Relaxed point defects in BNF8 (Pbcm)

Each is one defect in a periodic cell, named by the atoms that it adds and removes. Nearby atoms may have rearranged, and its site needn't be the most stable one. Unless it was free, the lattice is the bulk crystal's, which may come from another functional.

One B vacancy (B11F96N12, net moment 1 μB), relaxed in r2SCAN+rVV10:
119
Lattice="4.9558 0 -9.5305 4.9558 9.836 0 14.8674 9.836 9.5305" pbc="T T T"
F 6.436 3.397 -8.95
F 10.516 9.059 -8.517
B 9.369 5.021 -7.197
F 8.961 6.369 -7.124
F 5.309 1.507 -7.003
F 8.859 4.312 -6.108
F 10.328 9.738 -5.831
F 6.807 6.897 -5.687
F 11.537 6.991 -5.711
F 12.707 11.592 -5.684
F 6.318 3.33 -5.367
F 13.014 8.51 -5.365
F 8.403 8.323 -5.321
N 7.075 2.436 -4.781
N 7.589 7.431 -4.778
N 12.309 7.554 -4.804
F 13.115 6.658 -4.29
F 8.31 6.481 -4.221
F 11.29 11.451 -4.083
F 7.921 3.058 -3.982
F 6.849 8.022 -3.863
F 11.552 8.07 -3.858
F 10.991 5.308 -3.653
F 5.883 5.445 -3.522
F 13.852 10.497 -3.454
F 8.793 10.473 -3.247
F 9.074 4.713 -2.574
B 10.475 4.764 -2.473
F 13.935 8.441 -2.455
F 18.886 14.764 -2.527
F 3.96 4.838 -2.429
B 5.357 4.859 -2.363
F 9.109 8.362 -2.408
B 14.347 9.786 -2.358
F 15.748 9.821 -2.353
F 15.906 13.293 -2.289
F 5.826 3.538 -2.247
B 9.373 9.74 -2.216
F 10.762 9.907 -2.218
F 10.843 5.553 -1.378
F 20.792 15.328 -1.39
F 5.755 5.595 -1.238
F 13.868 10.336 -1.163
F 8.249 6.223 -0.979
F 8.85 10.152 -0.983
F 3.016 2.976 -0.86
F 7.034 7.986 -0.866
F 11.761 8.021 -0.884
F 13.071 12.931 -0.916
F 18.129 12.851 -0.894
F 21.636 17.824 -0.904
F 13.294 6.519 -0.744
F 1.483 1.525 -0.458
F 11.577 11.445 -0.487
F 16.615 11.381 -0.48
N 7.785 7.148 -0.18
N 12.558 7.368 -0.066
N 17.37 12.32 0.039
N 12.334 12.381 0.028
N 22.368 17.188 -0.017
N 2.245 2.458 0.069
F 8.795 7.796 0.361
F 13.339 8.225 0.549
F 6.619 3.467 0.577
F 16.601 13.25 0.558
F 23.096 18.065 0.642
F 7.056 6.604 0.774
F 11.84 6.705 0.817
F 21.593 16.541 0.824
F 13.127 11.86 0.94
F 2.988 1.929 1.013
F 18.15 11.807 0.977
F 3.949 4.462 1.137
F 13.919 14.563 1.103
F 15.81 9.224 1.228
F 18.862 14.47 1.165
F 10.895 9.143 1.329
F 6.858 9.268 1.502
F 10.805 11.268 2.191
F 15.771 11.289 2.212
B 15.359 9.949 2.337
F 5.816 4.992 2.358
F 8.991 9.895 2.355
B 10.394 9.935 2.367
F 13.964 9.902 2.391
B 14.391 14.909 2.384
F 15.791 14.857 2.373
F 20.729 14.875 2.417
B 19.333 14.976 2.387
F 18.984 16.337 2.49
F 9.028 6.384 2.688
F 13.886 14.019 3.329
F 15.901 9.411 3.512
F 18.779 14.269 3.453
F 10.859 9.462 3.6
F 11.718 6.871 3.828
F 12.964 11.576 3.89
F 18.073 11.637 3.93
F 16.483 13.093 4.021
F 11.46 13.101 4.098
F 13.214 8.358 4.253
N 12.231 12.258 4.747
N 17.222 12.262 4.72
N 17.418 17.247 4.766
F 16.435 11.39 5.312
F 18.186 16.327 5.298
F 11.483 11.424 5.429
F 13.016 12.925 5.563
F 17.893 12.942 5.624
F 11.68 7.932 5.69
F 15.879 15.1 5.856
F 13.92 10.433 6.128
B 15.323 14.619 7.046
F 18.927 18.188 7.085
B 14.4 9.685 7.206
F 15.799 9.713 7.22
F 15.629 13.251 7.196
F 13.918 10.215 8.415
F 18.209 16.34 8.914
